Relaxed structures from a DFT study of these cases:
- methoxo(methyl)bis(methylcyclopentadienyl)hafnium adsorbed on hydroxylated monoclinic ZrO2(-111), with 4.5 bridging OH per nm²
- the reaction O-H* + Hf(MeCp)2Me(OMe) → O-Hf(MeCp)2Me* + MeOH (Hf(MeCp)2Me(OMe) = methoxo(methyl)bis(methylcyclopentadienyl)hafnium) on hydroxylated monoclinic ZrO2(-111), with 4.5 bridging OH per nm²
- the reaction O-H* + Hf(MeCp)2Me(OMe) → O-Hf(MeCp)2(OMe)* + CH4 (Hf(MeCp)2Me(OMe) = methoxo(methyl)bis(methylcyclopentadienyl)hafnium) on hydroxylated monoclinic ZrO2(-111), with 4.5 bridging OH per nm²
- the reaction Hf(MeCp)2Me(OMe) → Hf(MeCp)2(OMe)* + Me* (Hf(MeCp)2Me(OMe) = methoxo(methyl)bis(methylcyclopentadienyl)hafnium) on hydroxylated monoclinic ZrO2(-111), with 4.5 bridging OH per nm²

They can include metastable forms and reference structures, such as a clean host or a free molecule. Learned potentials proposed many of the starting structures, and made any amorphous part.

A slab (C14H32HfO79Zr36), relaxed in r2SCAN+rVV10 with the first 45 atoms held:
162
Lattice="11.9703 0 0 -4.9808 11.1149 0 0 0 32.5" pbc="T T F"
H 0.136 2.003 6.001
H 6.455 5.707 6.001
H 0.808 9.414 6
H 7.439 2.71 6.131
H 1.79 6.416 6.131
H -3.862 10.115 6.135
O -0.314 2.757 6.399
O 6.005 6.461 6.4
O 0.357 10.167 6.4
O 7.946 3.331 6.665
O 2.297 7.037 6.664
O -3.355 10.739 6.665
O 10.665 0.424 7.316
O 5.014 4.129 7.315
O -0.636 7.834 7.316
O 4.15 0.677 7.63
O 8.146 0.699 7.563
Zr 9.684 2.355 7.648
O -1.501 4.382 7.631
O 2.496 4.404 7.561
Zr 4.033 6.059 7.648
O -3.154 8.109 7.562
O 4.819 8.087 7.63
Zr -1.617 9.764 7.648
Zr 3.741 2.632 8.046
Zr -1.91 6.337 8.046
Zr 4.411 10.042 8.046
Zr 6.226 0.108 8.101
Zr 0.575 3.813 8.1
Zr 6.894 7.518 8.101
O 1.75 2.014 8.175
O 8.07 5.719 8.178
O 2.42 9.424 8.178
Zr 0.501 0.4 8.405
Zr 6.821 4.106 8.405
Zr 1.17 7.811 8.405
O 5.89 2.14 8.743
O 0.24 5.845 8.743
O 6.559 9.55 8.743
O -0.659 2.231 9.026
O 5.661 5.936 9.027
O 0.01 9.641 9.027
O 8.57 3.07 9.241
O 2.919 6.775 9.241
O -2.731 10.48 9.24
O 3.804 3.023 9.978
O -1.858 6.709 9.987
O 4.469 10.425 9.991
O 6.687 0.19 10.312
O 1.025 3.905 10.314
O 7.355 7.602 10.322
O 0.238 0.314 10.547
O 6.566 4.02 10.546
O 0.911 7.727 10.544
Zr 5.564 2.029 10.84
Zr -0.091 5.736 10.841
Zr 6.229 9.445 10.853
O 4.248 0.463 11.007
O -1.405 4.165 11.045
O 4.916 7.878 11.01
Zr -0.28 2.342 11.186
Zr 6.038 6.043 11.171
Zr 0.387 9.749 11.166
Zr 8.622 3.543 11.28
Zr 2.97 7.269 11.258
Zr -2.68 10.965 11.251
O 9.743 1.723 11.435
O 4.094 5.44 11.416
O -1.562 9.133 11.409
Zr 8.426 0.154 11.582
Zr 2.777 3.872 11.564
Zr -2.879 7.57 11.584
O 1.793 1.879 11.847
O 8.102 5.56 11.899
O 2.452 9.29 11.886
O 7.298 1.988 12.101
O 1.653 5.705 12.1
O -4 9.406 12.112
O 4.537 2.89 12.42
O -1.118 6.595 12.428
O 5.217 10.303 12.46
O -0.219 2.791 13.218
O 6.089 6.549 13.194
O 0.448 10.235 13.184
O 3.346 7.369 13.394
O -2.306 11.067 13.383
O 8.982 3.621 13.484
O 8.124 0.064 13.694
O 2.462 3.76 13.659
O -3.225 7.456 13.682
Zr 1.556 1.773 13.988
Zr 7.843 5.476 14.024
Zr 2.181 9.189 14.03
O 0.934 7.579 14.224
O 0.262 0.175 14.265
Zr 7.734 2.056 14.334
O 6.565 3.891 14.261
Zr 2.12 5.79 14.31
Zr -3.546 9.495 14.321
Zr 4.582 3.262 14.36
Zr -1.063 6.969 14.362
Zr 5.265 10.701 14.405
O 5.791 1.471 14.763
O 0.188 5.206 14.823
O 4.181 5.231 14.81
Zr 4.962 7.257 14.778
O -1.482 8.917 14.769
Zr -0.681 10.952 14.775
Zr -1.281 3.573 14.876
O 6.498 8.913 14.884
O 9.792 1.553 15.006
O 3.324 1.765 15.123
O -2.34 5.469 15.1
O 3.989 9.187 15.118
O 0.547 2.575 15.66
O 1.008 9.926 15.732
O 6.711 6.283 15.775
O 2.974 6.857 16.029
O -2.638 10.54 16.026
O 8.116 2.976 16.241
H 7.216 6.963 16.234
H 1.896 0.179 16.427
H 0.961 2.929 16.448
H 7.508 3.704 16.403
H 2.514 7.61 16.418
H 1.511 10.472 16.361
H 8.031 0.231 16.605
H -0.302 0.836 16.822
O -1.517 3.68 17.095
H 5.781 4.544 17.132
H -0.151 5.231 17.229
H 6.628 1.105 17.258
H 5.414 2.801 17.301
C 7.592 0.662 17.515
H -1.818 5.667 17.631
C -1.066 4.873 17.712
H 4.722 10.317 17.672
C 11.224 0.815 17.806
C 5.635 3.727 17.845
Hf 9.096 2.278 18.151
H 0.81 3.364 18.216
H 2.459 10.956 18.222
C 5.205 11.092 18.248
H 8.06 5.333 18.298
H 4.743 3.974 18.428
H 1.743 1.976 18.779
C 6.813 3.562 18.751
H -0.846 4.709 18.769
C -0.366 1.664 18.884
C 0.83 2.555 18.947
C 7.903 4.443 18.891
C 9.87 0.334 19.58
C 7.004 2.507 19.676
H 6.348 1.659 19.8
H 0.915 3.023 19.93
C 8.754 3.955 19.918
C 10.764 1.359 19.967
H 4.124 10.998 20.193
H 9.635 4.441 20.306
C 8.169 2.767 20.42
H 10.814 1.834 20.936
H 8.539 2.17 21.236

A slab (C14H32HfO79Zr36), relaxed in r2SCAN+rVV10 with the first 45 atoms held:
162
Lattice="11.9703 0 0 -4.9808 11.1149 0 0 0 32.5" pbc="T T F"
H 0.136 2.003 6.001
H 6.455 5.707 6.001
H 0.808 9.414 6
H 7.439 2.71 6.131
H 1.79 6.416 6.131
H -3.862 10.115 6.135
O -0.314 2.757 6.399
O 6.005 6.461 6.4
O 0.357 10.167 6.4
O 7.946 3.331 6.665
O 2.297 7.037 6.664
O -3.355 10.739 6.665
O 10.665 0.424 7.316
O 5.014 4.129 7.315
O -0.636 7.834 7.316
O 4.15 0.677 7.63
O 8.146 0.699 7.563
Zr 9.684 2.355 7.648
O -1.501 4.382 7.631
O 2.496 4.404 7.561
Zr 4.033 6.059 7.648
O -3.154 8.109 7.562
O 4.819 8.087 7.63
Zr -1.617 9.764 7.648
Zr 3.741 2.632 8.046
Zr -1.91 6.337 8.046
Zr 4.411 10.042 8.046
Zr 6.226 0.108 8.101
Zr 0.575 3.813 8.1
Zr 6.894 7.518 8.101
O 1.75 2.014 8.175
O 8.07 5.719 8.178
O 2.42 9.424 8.178
Zr 0.501 0.4 8.405
Zr 6.821 4.106 8.405
Zr 1.17 7.811 8.405
O 5.89 2.14 8.743
O 0.24 5.845 8.743
O 6.559 9.55 8.743
O -0.659 2.231 9.026
O 5.661 5.936 9.027
O 0.01 9.641 9.027
O 8.57 3.07 9.241
O 2.919 6.775 9.241
O -2.731 10.48 9.24
O 3.803 3.021 9.978
O -1.858 6.709 9.988
O 4.468 10.423 9.992
O 6.688 0.192 10.315
O 1.025 3.905 10.315
O 7.355 7.602 10.321
O 0.238 0.312 10.548
O 6.566 4.019 10.547
O 0.912 7.727 10.544
Zr 5.565 2.029 10.839
Zr -0.092 5.736 10.841
Zr 6.23 9.444 10.852
O 4.249 0.463 11.008
O -1.406 4.165 11.04
O 4.917 7.877 11.013
Zr -0.282 2.342 11.188
Zr 6.038 6.043 11.171
Zr 0.388 9.749 11.168
Zr 8.622 3.544 11.279
Zr 2.97 7.269 11.26
Zr -2.68 10.963 11.251
O 9.74 1.722 11.43
O 4.093 5.439 11.416
O -1.561 9.132 11.408
Zr 8.426 0.153 11.585
Zr 2.775 3.872 11.564
Zr -2.878 7.57 11.585
O 1.792 1.877 11.845
O 8.101 5.562 11.896
O 2.451 9.288 11.89
O 7.3 1.989 12.109
O 1.652 5.706 12.102
O -4 9.404 12.113
O 4.537 2.893 12.415
O -1.116 6.594 12.431
O 5.217 10.3 12.458
O -0.227 2.787 13.217
O 6.087 6.54 13.196
O 0.446 10.231 13.188
O 3.345 7.368 13.397
O -2.307 11.06 13.383
O 8.987 3.627 13.475
O 8.123 0.063 13.698
O 2.455 3.756 13.659
O -3.223 7.454 13.683
Zr 1.55 1.768 13.98
Zr 7.844 5.477 14.022
Zr 2.182 9.189 14.034
O 0.934 7.579 14.24
O 0.264 0.17 14.273
Zr 7.739 2.062 14.334
O 6.571 3.885 14.267
Zr 2.117 5.788 14.311
Zr -3.543 9.491 14.327
Zr 4.584 3.259 14.352
Zr -1.06 6.963 14.366
Zr 5.267 10.689 14.404
O 5.801 1.478 14.763
O 0.188 5.192 14.83
O 4.176 5.223 14.805
Zr 4.963 7.248 14.784
O -1.478 8.913 14.776
Zr -0.682 10.951 14.778
Zr -1.302 3.557 14.894
O 6.498 8.903 14.879
O 9.808 1.537 14.988
O 3.327 1.764 15.113
O -2.341 5.476 15.113
O 3.987 9.181 15.124
O 0.554 2.552 15.676
O 1.018 9.945 15.742
O 6.697 6.253 15.773
O 2.977 6.847 16.032
O -2.632 10.545 16.027
O 8.295 3.081 16.19
H 1.048 3.111 16.28
H 7.207 6.892 16.282
H 1.512 10.523 16.347
H 1.908 0.192 16.419
H 7.73 3.836 16.387
H 2.516 7.6 16.42
H 7.937 0.419 16.584
H -0.272 0.792 16.841
O -1.418 3.694 17.128
H 6.593 1.382 17.233
H -0.751 5.629 17.401
H 8.95 5.879 17.404
C 7.521 0.871 17.496
H 0.508 4.409 17.526
H 4.584 10.374 17.483
C -0.546 4.611 17.748
C 11.208 0.727 17.801
H 6.423 4.179 17.999
C 5.103 11.064 18.132
H 7.299 0.053 18.189
Hf 9.18 2.324 18.169
H 1.378 2.472 18.204
C 8.687 5.966 18.462
H 7.843 6.654 18.552
C 7.159 3.904 18.744
H -0.658 4.587 18.835
C -0.372 1.463 18.952
H -2.437 6.41 18.986
C 0.923 2.182 19.15
C 8.319 4.644 19.051
C 9.737 0.232 19.475
H 1.629 1.51 19.647
H 6.324 2.023 19.593
C 7.102 2.768 19.585
H 0.826 3.069 19.776
C 10.683 1.154 19.974
H 3.927 10.922 20.02
C 9.011 3.929 20.063
C 8.235 2.792 20.416
H 9.919 4.251 20.552
H 10.721 1.551 20.978
H 8.46 2.083 21.194

A slab (C14H32HfO79Zr36), relaxed in r2SCAN+rVV10 with the first 45 atoms held:
162
Lattice="11.9703 0 0 -4.9808 11.1149 0 0 0 32.5" pbc="T T F"
H 0.136 2.003 6.001
H 6.455 5.707 6.001
H 0.808 9.414 6
H 7.439 2.71 6.131
H 1.79 6.416 6.131
H -3.862 10.115 6.135
O -0.314 2.757 6.399
O 6.005 6.461 6.4
O 0.357 10.167 6.4
O 7.946 3.331 6.665
O 2.297 7.037 6.664
O -3.355 10.739 6.665
O 10.665 0.424 7.316
O 5.014 4.129 7.315
O -0.636 7.834 7.316
O 4.15 0.677 7.63
O 8.146 0.699 7.563
Zr 9.684 2.355 7.648
O -1.501 4.382 7.631
O 2.496 4.404 7.561
Zr 4.033 6.059 7.648
O -3.154 8.109 7.562
O 4.819 8.087 7.63
Zr -1.617 9.764 7.648
Zr 3.741 2.632 8.046
Zr -1.91 6.337 8.046
Zr 4.411 10.042 8.046
Zr 6.226 0.108 8.101
Zr 0.575 3.813 8.1
Zr 6.894 7.518 8.101
O 1.75 2.014 8.175
O 8.07 5.719 8.178
O 2.42 9.424 8.178
Zr 0.501 0.4 8.405
Zr 6.821 4.106 8.405
Zr 1.17 7.811 8.405
O 5.89 2.14 8.743
O 0.24 5.845 8.743
O 6.559 9.55 8.743
O -0.659 2.231 9.026
O 5.661 5.936 9.027
O 0.01 9.641 9.027
O 8.57 3.07 9.241
O 2.919 6.775 9.241
O -2.731 10.48 9.24
O 3.798 3.017 9.984
O -1.854 6.719 9.994
O 4.468 10.418 9.989
O 6.686 0.194 10.314
O 1.029 3.905 10.316
O 7.361 7.606 10.325
O 0.242 0.312 10.545
O 6.561 4.019 10.546
O 0.909 7.726 10.546
Zr 5.563 2.029 10.843
Zr 6.234 9.439 10.845
Zr -0.097 5.741 10.855
O 4.244 0.466 11.003
O -1.408 4.167 11.018
O 4.917 7.874 11.01
Zr -0.285 2.341 11.165
Zr 6.039 6.046 11.169
Zr 0.388 9.751 11.168
Zr 8.618 3.549 11.264
Zr 2.969 7.265 11.26
Zr -2.68 10.971 11.258
O 9.741 1.721 11.415
O 4.092 5.434 11.419
O -1.557 9.14 11.424
Zr 8.424 0.155 11.587
Zr 2.773 3.867 11.575
Zr -2.864 7.563 11.604
O 1.77 1.882 11.874
O 8.098 5.574 11.89
O 2.446 9.284 11.884
O 7.298 1.988 12.111
O 1.652 5.702 12.108
O -3.991 9.406 12.12
O 4.535 2.884 12.432
O 5.219 10.29 12.443
O -1.112 6.581 12.465
O -0.233 2.825 13.196
O 6.091 6.538 13.193
O 0.47 10.284 13.182
O 8.981 3.636 13.398
O 3.341 7.371 13.395
O -2.312 11.109 13.393
O 8.108 0.045 13.687
O 2.443 3.754 13.678
O -3.221 7.446 13.712
Zr 1.522 1.791 14.02
Zr 7.844 5.474 14.022
Zr 2.196 9.193 14.033
O 0.934 7.577 14.249
O 0.274 0.179 14.28
Zr 7.758 2.073 14.336
O 6.583 3.883 14.281
Zr 2.109 5.791 14.311
Zr -3.532 9.502 14.309
Zr 4.591 3.263 14.37
Zr -1.058 6.971 14.429
Zr 5.274 10.666 14.382
O -1.471 8.964 14.679
O 5.818 1.499 14.809
O 9.838 1.505 14.816
Zr -1.356 3.526 14.784
O 4.183 5.223 14.795
Zr 4.968 7.242 14.78
Zr -0.668 10.979 14.755
O 0.208 5.17 14.862
O 6.519 8.899 14.881
O 3.309 1.779 15.136
O -2.329 5.435 15.101
O 4.002 9.164 15.114
O 1.049 9.997 15.712
O 0.386 2.56 15.776
O 6.711 6.277 15.775
O 8.638 3.126 16.046
O 2.998 6.84 16.038
O -2.622 10.515 16.052
H 7.222 6.969 16.21
H 0.9 3.21 16.267
H 1.899 0.157 16.435
H 8.179 3.888 16.416
H 2.571 7.56 16.524
H 1.074 9.483 16.534
H -0.067 6.668 16.721
H -0.911 8.278 16.754
C -0.708 7.349 17.294
H 2.959 10.371 17.369
H -1.657 6.844 17.491
H 1.82 5.362 17.69
H 4.09 0.369 17.751
H 5.827 0.191 18.032
O 1.916 8.792 18.182
H 3.93 9.228 18.304
C 2.962 9.735 18.258
H 4.007 6.746 18.394
C 4.858 0.282 18.523
H -2.251 9.404 18.491
C 1.532 5.579 18.709
H -0.579 4.866 18.833
H 4.863 1.221 19.082
Hf 0.48 7.849 19.142
H 2.854 10.369 19.145
C 0.269 5.333 19.311
C -1.542 9.38 19.306
C -0.439 10.253 19.43
C 3.799 6.577 19.451
C 2.367 6.212 19.653
H 4.445 5.761 19.789
H 4.073 7.468 20.018
C -1.551 8.497 20.416
C 0.313 5.827 20.626
H -2.276 7.717 20.601
C 0.257 9.882 20.612
C 1.597 6.406 20.829
H 1.151 10.356 20.993
C -0.447 8.823 21.234
H -0.491 5.799 21.344
H 1.955 6.858 21.743
H -0.178 8.345 22.162

A slab (C14H32HfO79Zr36), relaxed in r2SCAN+rVV10 with the first 45 atoms held:
162
Lattice="11.9703 0 0 -4.9808 11.1149 0 0 0 32.5" pbc="T T F"
H 0.136 2.003 6.001
H 6.455 5.707 6.001
H 0.808 9.414 6
H 7.439 2.71 6.131
H 1.79 6.416 6.131
H -3.862 10.115 6.135
O -0.314 2.757 6.399
O 6.005 6.461 6.4
O 0.357 10.167 6.4
O 7.946 3.331 6.665
O 2.297 7.037 6.664
O -3.355 10.739 6.665
O 10.665 0.424 7.316
O 5.014 4.129 7.315
O -0.636 7.834 7.316
O 4.15 0.677 7.63
O 8.146 0.699 7.563
Zr 9.684 2.355 7.648
O -1.501 4.382 7.631
O 2.496 4.404 7.561
Zr 4.033 6.059 7.648
O -3.154 8.109 7.562
O 4.819 8.087 7.63
Zr -1.617 9.764 7.648
Zr 3.741 2.632 8.046
Zr -1.91 6.337 8.046
Zr 4.411 10.042 8.046
Zr 6.226 0.108 8.101
Zr 0.575 3.813 8.1
Zr 6.894 7.518 8.101
O 1.75 2.014 8.175
O 8.07 5.719 8.178
O 2.42 9.424 8.178
Zr 0.501 0.4 8.405
Zr 6.821 4.106 8.405
Zr 1.17 7.811 8.405
O 5.89 2.14 8.743
O 0.24 5.845 8.743
O 6.559 9.55 8.743
O -0.659 2.231 9.026
O 5.661 5.936 9.027
O 0.01 9.641 9.027
O 8.57 3.07 9.241
O 2.919 6.775 9.241
O -2.731 10.48 9.24
O 3.798 3.011 9.987
O -1.853 6.721 9.985
O 4.467 10.425 9.99
O 6.688 0.196 10.321
O 1.035 3.899 10.314
O 7.351 7.607 10.317
O 0.24 0.316 10.545
O 6.563 4.019 10.545
O 0.91 7.726 10.546
Zr 5.564 2.03 10.843
Zr -0.088 5.736 10.843
Zr 6.227 9.442 10.85
O 4.246 0.465 11.009
O -1.404 4.169 11.008
O 4.913 7.873 11.013
Zr -0.281 2.34 11.168
Zr 6.035 6.045 11.169
Zr 0.386 9.751 11.17
Zr 8.622 3.559 11.26
Zr 2.967 7.258 11.264
Zr -2.682 10.971 11.263
O 9.745 1.727 11.427
O 4.092 5.429 11.418
O -1.559 9.14 11.421
Zr 8.43 0.155 11.592
Zr 2.774 3.863 11.584
Zr -2.878 7.573 11.579
O 1.773 1.877 11.886
O 8.096 5.583 11.879
O 2.445 9.282 11.888
O 7.307 1.996 12.115
O 1.649 5.697 12.108
O -3.998 9.407 12.108
O 4.546 2.881 12.437
O -1.116 6.591 12.432
O 5.203 10.285 12.451
O -0.212 2.86 13.196
O 6.091 6.538 13.196
O 0.443 10.25 13.197
O 9.002 3.676 13.397
O 3.339 7.35 13.398
O -2.305 11.076 13.397
O 8.092 0.046 13.698
O 2.459 3.756 13.682
O -3.207 7.463 13.684
Zr 1.532 1.784 14.037
Zr 7.849 5.492 14.019
Zr 2.193 9.185 14.025
O 0.26 0.169 14.231
O 6.593 3.889 14.25
Zr 7.767 2.089 14.314
Zr 2.11 5.783 14.334
O 0.935 7.591 14.262
Zr -3.541 9.5 14.319
Zr 4.606 3.264 14.375
Zr -1.056 6.972 14.369
Zr 5.258 10.668 14.4
O 9.826 1.532 14.781
Zr -1.331 3.557 14.767
O 0.173 5.211 14.814
O 4.193 5.217 14.814
Zr 4.967 7.238 14.788
O -1.467 8.934 14.798
Zr -0.68 10.951 14.788
O 5.854 1.499 14.878
O 6.516 8.892 14.863
O 3.339 1.762 15.111
O -2.33 5.479 15.127
O 3.989 9.155 15.108
O 0.408 2.589 15.712
O 6.721 6.27 15.768
O 1.063 9.976 15.77
O 8.631 3.154 16.044
O 2.986 6.836 16.041
O -2.661 10.565 16.033
H 7.242 6.936 16.232
H 1.585 10.607 16.277
H 8.157 3.913 16.405
H 2.535 7.596 16.428
H 11.499 0.145 16.534
H 1.895 0.16 16.538
H 0.634 2.234 16.594
H 9.293 1.503 17.272
H 0.854 4.359 17.315
C 5.902 11.053 17.402
H 2.978 2.452 17.59
C 9.761 0.699 17.825
H -3.814 9.399 17.753
H 6.907 8.16 17.953
O 1.262 1.43 18.115
H 10.072 3.875 18.084
C 2.585 1.843 18.409
C 0.928 4.692 18.351
H 0.676 5.756 18.362
C 7.313 9.087 18.37
C 6.239 10.122 18.414
H 3.222 0.958 18.516
H 1.966 4.604 18.67
C -1.364 3.657 18.999
C 9.397 0.224 19.108
Hf -0.357 1.392 19.295
H 2.639 2.416 19.341
C 0.001 3.952 19.259
H 7.678 8.851 19.37
C 5.32 10.316 19.472
H 8.571 0.577 19.706
C 10.034 3.108 20.178
H 9.003 2.817 20.301
H 5.317 9.763 20.4
C 0.279 3.504 20.567
H -3.874 10.559 20.719
C 0.656 0.392 21.031
C -0.917 2.992 21.141
H 1.238 3.561 21.059
H 1.462 1.027 21.414
H 0.002 0.17 21.88
H -1.017 2.586 22.135

A slab (C14H32HfO79Zr36), relaxed in r2SCAN+rVV10 with the first 45 atoms held:
162
Lattice="11.9703 0 0 -4.9808 11.1149 0 0 0 32.5" pbc="T T F"
H 0.136 2.003 6.001
H 6.455 5.707 6.001
H 0.808 9.414 6
H 7.439 2.71 6.131
H 1.79 6.416 6.131
H -3.862 10.115 6.135
O -0.314 2.757 6.399
O 6.005 6.461 6.4
O 0.357 10.167 6.4
O 7.946 3.331 6.665
O 2.297 7.037 6.664
O -3.355 10.739 6.665
O 10.665 0.424 7.316
O 5.014 4.129 7.315
O -0.636 7.834 7.316
O 4.15 0.677 7.63
O 8.146 0.699 7.563
Zr 9.684 2.355 7.648
O -1.501 4.382 7.631
O 2.496 4.404 7.561
Zr 4.033 6.059 7.648
O -3.154 8.109 7.562
O 4.819 8.087 7.63
Zr -1.617 9.764 7.648
Zr 3.741 2.632 8.046
Zr -1.91 6.337 8.046
Zr 4.411 10.042 8.046
Zr 6.226 0.108 8.101
Zr 0.575 3.813 8.1
Zr 6.894 7.518 8.101
O 1.75 2.014 8.175
O 8.07 5.719 8.178
O 2.42 9.424 8.178
Zr 0.501 0.4 8.405
Zr 6.821 4.106 8.405
Zr 1.17 7.811 8.405
O 5.89 2.14 8.743
O 0.24 5.845 8.743
O 6.559 9.55 8.743
O -0.659 2.231 9.026
O 5.661 5.936 9.027
O 0.01 9.641 9.027
O 8.57 3.07 9.241
O 2.919 6.775 9.241
O -2.731 10.48 9.24
O 3.797 3.01 9.987
O -1.853 6.725 9.985
O 4.468 10.423 9.995
O 6.69 0.196 10.323
O 1.036 3.896 10.311
O 7.351 7.613 10.319
O 0.243 0.315 10.546
O 6.56 4.018 10.544
O 0.91 7.726 10.547
Zr 5.564 2.028 10.843
Zr -0.09 5.734 10.842
Zr 6.225 9.446 10.858
O 4.247 0.463 11.011
O -1.405 4.17 10.999
O 4.911 7.876 11.013
Zr -0.281 2.339 11.166
Zr 6.034 6.047 11.163
Zr 0.39 9.753 11.17
Zr 8.62 3.561 11.256
Zr 2.965 7.26 11.264
Zr -2.68 10.965 11.265
O 9.745 1.73 11.419
O 4.09 5.427 11.414
O -1.556 9.137 11.426
Zr 8.438 0.156 11.601
Zr 2.773 3.861 11.582
Zr -2.88 7.573 11.582
O 1.781 1.87 11.886
O 8.094 5.588 11.87
O 2.443 9.287 11.889
O 7.308 1.995 12.112
O 1.645 5.688 12.107
O -3.998 9.409 12.118
O 4.539 2.882 12.434
O -1.119 6.578 12.438
O 5.221 10.297 12.471
O -0.203 2.863 13.181
O 6.096 6.546 13.187
O 0.44 10.258 13.204
O 8.99 3.686 13.383
O 3.335 7.335 13.384
O -2.305 11.072 13.408
O 8.098 0.049 13.704
O 2.45 3.753 13.691
O -3.208 7.462 13.686
Zr 1.529 1.78 14.025
Zr 7.851 5.491 14.012
Zr 2.193 9.19 14.027
O 0.936 7.572 14.239
O 0.268 0.184 14.284
Zr 7.765 2.092 14.305
O 6.59 3.894 14.251
Zr 2.117 5.787 14.322
Zr -3.534 9.497 14.339
Zr 4.6 3.259 14.373
Zr -1.05 6.967 14.373
Zr 5.265 10.682 14.433
O 9.853 1.561 14.705
O 5.832 1.516 14.836
Zr -1.346 3.55 14.761
O 4.191 5.216 14.811
Zr 4.973 7.23 14.773
O -1.472 8.916 14.819
Zr -0.667 10.955 14.793
O 0.198 5.2 14.887
O 6.527 8.903 14.909
O 3.321 1.765 15.129
O -2.325 5.471 15.117
O 3.997 9.12 15.058
O 1.079 9.998 15.711
O 0.385 2.573 15.77
O 6.725 6.26 15.761
O 8.651 3.126 16.029
O 3.006 6.849 16.033
O -2.642 10.55 16.055
H 0.892 3.252 16.229
H 7.235 6.925 16.235
H 1.885 0.202 16.424
H 8.185 3.882 16.406
H 2.618 7.645 16.414
H 8.827 0.147 16.616
H 1.376 9.807 16.622
H 5.112 10.087 17.109
H 6.492 1.252 17.19
C 4.538 10.967 17.413
H 0.483 7.89 17.508
H 10.195 0.692 17.586
H 5.821 8.167 17.72
H 4.435 7.098 18.003
H -0.385 10.42 18.034
O 1.981 9.137 18.162
C 6.702 1.206 18.252
H 8.588 2.36 18.417
C 1.159 8.012 18.363
H 1.757 7.098 18.454
C 5.27 7.612 18.484
H 3.795 0.621 18.877
C 7.813 1.794 18.91
H 5.945 6.845 18.873
C -0.387 10.994 18.963
Hf 3.16 10.419 19.118
C 5.901 0.551 19.215
H 0.546 8.125 19.263
H 6.314 10.167 19.49
C 4.816 8.527 19.572
H -0.656 10.316 19.775
C 5.442 9.738 19.962
C 7.721 1.481 20.278
H 3.018 7.509 20.388
C 3.71 8.337 20.433
C 6.555 0.685 20.465
H 8.404 1.795 21.051
C 4.731 10.287 21.05
C 3.643 9.423 21.336
H 6.187 0.306 21.407
H 9.96 0.079 21.578
H 2.918 9.551 22.125
